Relaxed point defects in InTaO4 (P2/c)

Each is one defect in a periodic cell, named by the atoms that it adds and removes. Nearby atoms may have rearranged, and its site needn't be the most stable one. Unless it was free, the lattice is the bulk crystal's, which may come from another functional.

One O vacancy (In16O63Ta16), relaxed in HSE06:
95
Lattice="9.6704 -5.7995 0.0036 -9.6704 -5.7995 -0.0036 0.2484 5.7995 -10.3238" pbc="T T T"
O -5.594 -0.61 -9.973
O -0.741 -0.597 -9.968
O 4.036 -0.586 -9.965
O 8.879 -0.609 -10
O -1.015 -3.601 -9.815
O 3.875 -3.625 -9.803
O -1.015 2.237 -9.838
O 3.818 2.205 -9.807
Ta 0.196 1.05 -9.112
Ta 0.233 -4.794 -9.039
In -7.018 -1.875 -9.036
In -2.192 -1.886 -9.047
In 7.455 -1.847 -9.02
Ta -4.608 1.023 -9.035
Ta 5.049 1.001 -9.03
In 2.272 -1.435 -8.769
O -3.372 -3.606 -8.253
O 1.451 -3.631 -8.251
O 1.484 2.13 -8.264
O -3.315 2.184 -8.248
O 1.232 -6.418 -8.081
O -3.563 -0.616 -8.057
O 6.069 -0.583 -8.057
O -0.856 -5.215 -7.42
O -0.716 0.539 -7.443
O -5.653 0.598 -7.407
O 3.972 0.597 -7.403
O -5.91 -2.193 -7.229
O -1.049 -2.189 -7.244
O 3.765 -2.188 -7.217
O 8.614 -2.216 -7.234
Ta 0.164 -6.793 -6.457
In -2.269 -3.949 -6.454
In 2.598 -3.911 -6.486
Ta -4.654 -1.002 -6.468
Ta 4.992 -1.013 -6.451
In -2.237 1.877 -6.452
In 2.581 1.889 -6.442
Ta 0.081 -1.005 -6.348
O -8.266 -2.19 -5.677
O -3.421 -2.203 -5.682
O 1.407 -2.173 -5.701
O 6.25 -2.194 -5.675
O -3.677 -5.196 -5.477
O 1.169 -5.186 -5.504
O -3.637 0.593 -5.488
O 1.165 0.593 -5.486
O -0.909 -6.402 -4.837
O 3.949 -6.406 -4.833
O -0.944 -0.629 -4.807
O 3.92 -0.605 -4.821
O -1.142 -3.593 -4.661
O 8.547 -3.631 -4.654
O -5.993 -3.608 -4.642
O 3.695 -3.622 -4.649
In -2.324 -7.672 -3.875
In 2.533 -7.661 -3.874
Ta -4.763 -4.814 -3.863
Ta 0.094 -4.789 -3.883
Ta 4.943 -4.811 -3.868
In 2.524 -1.888 -3.878
In -2.382 -1.896 -3.842
Ta 0.14 1.026 -3.833
O -8.325 -3.584 -3.062
O -3.518 -3.609 -3.098
O 1.337 -3.597 -3.106
O 6.182 -3.607 -3.101
O -3.734 -6.398 -2.91
O 1.107 -6.396 -2.925
O 5.926 -6.395 -2.883
O 1.094 -0.609 -2.931
O -0.977 -5.181 -2.264
O -5.813 -5.179 -2.228
O 3.863 -5.187 -2.243
O -0.961 0.613 -2.249
O -1.206 -7.99 -2.077
O 3.623 -7.975 -2.068
O -1.212 -2.189 -2.071
O 3.63 -2.176 -2.064
Ta -4.797 -6.784 -1.282
Ta 0.049 -6.808 -1.315
In -2.409 -3.918 -1.312
In 2.47 -3.898 -1.304
In 7.284 -3.924 -1.289
Ta 0.03 -0.999 -1.29
Ta 4.832 -6.79 -1.238
In -7.202 -3.852 -1.208
O -3.552 -7.993 -0.525
O 1.267 -7.953 -0.5
O -3.567 -2.187 -0.509
O 1.272 -2.19 -0.509
O 1.042 -5.168 -0.361
O -8.626 -5.196 -0.342
O -3.76 -5.212 -0.327
O 5.88 -5.187 -0.315
